Computed properties of Li5GaO4 (P2/m)

Li5GaO4 was derived from Li5InO4 (P2/m; itself a constructed crystal) by replacing In by Ga.

HSE06: hybrid DFT (VASP), gave the structure
G0W0@r2SCAN: many-body GW (VASP), at the HSE06 geometry
r2SCAN: meta-GGA DFT (VASP), relaxed for itself

Computing times, on virtual CPUs of a shared AMD EPYC server
Method | k-points | One run
HSE06 (VASP) | 3×5×3 | 7.6 min on 8 CPUs
r2SCAN (VASP) | 5×9×5 | 3 min on 1 CPU
TPSS (VASP) | 5×9×5 | 2.8 min on 2 CPUs
MS-PBEl (VASP) | 5×9×5 | 4.5 min on 1 CPU
DD-r2SCANH (VASP) | 3×5×3 | 3.8 min on 8 CPUs
G0W0@r2SCAN (VASP) | 3×5×3 | 4.9 min on 12 CPUs
evGW0@r2SCAN (VASP) | 2×4×2 | 6 min on 16 CPUs
G0W0+BSE (VASP) | 5×9×5 | 17 min on 16 CPUs
One run is the wall time to compute the 10-atom cell from scratch, at fixed geometry with those k-points, plus any analysis of its bands, orbitals and charges, which differs between methods. One run of DD-r2SCANH (VASP) leaves out the run for its permittivity. Semilocal runs correct the energies, forces and stresses of HSE06 (VASP) for a coarse k-mesh, and a single run's time leaves them out. The time of a method with +BSE in its name includes its semilocal bands and screening, but not the run whose gap it borrows.

The G0W0@r2SCAN gap is rough, as its basis and k-mesh aren't fully converged. The HSE06 k-mesh is coarse, which can put its gap about 0.05 eV off.

data_Li5GaO4
_symmetry_space_group_name_H-M 'P2/m'
_symmetry_Int_Tables_number 10
_cell_length_a 5.023
_cell_length_b 3.106
_cell_length_c 5.225
_cell_angle_alpha 90
_cell_angle_beta 92.6
_cell_angle_gamma 90
loop_
_atom_site_label
_atom_site_fract_x
_atom_site_fract_y
_atom_site_fract_z
Li1 0 0 0
Li2 0.623 0 0.3257
Li3 0.3399 0.5 0.1514
O1 0.2217 0 0.3396
O2 0.7567 0.5 0.1939
Ga1 0 0.5 0.5

Ga has 6 O at 1.97 to 2.11 Å.

At 0 K, PBEsol in the program VASP finds no imaginary vibration at the zone centre.

Property | Method and value
Band gap (eV) | HSE06 gives 5.74, G0W0@r2SCAN gives 6.54, r2SCAN gives 4.68
Formation energy (eV/atom) | HSE06 gives −1.946, r2SCAN gives −2.076
Volume per atom (Å³) | HSE06 gives 8.14, r2SCAN gives 8.16
Harmonic-mean electron mass (m_e) | r2SCAN gives 0.567

In HSE06 the gap is direct; the valence edge is mainly O p; the conduction edge is mainly Ga s and O s. The self-consistent evGW0@r2SCAN in the program VASP gives a band gap of 6.91 eV. Excitons were added by the Bethe-Salpeter equation (G0W0+BSE, in VASP), on r2SCAN bands moved rigidly to the gap of G0W0@r2SCAN. In tests, such excitons' binding energies lay 10 to 90% above those of published calculations. The ions are held still. In a polar crystal their screening weakens the real binding, at times severalfold if it is well under 1 eV. The equation's k-mesh and limited bands can put its refractive index 5% off, or 10% near the absorption edge. Too narrow a borrowed gap puts the excitons too low by as much, and an index too high. In G0W0+BSE, the lowest direct exciton's binding energy is 0.82 eV, the lowest bright exciton's energy is 5.73 eV and the mean refractive index at 589 nm is 1.81. The binding energy counts from the smallest direct gap, and that exciton is bright.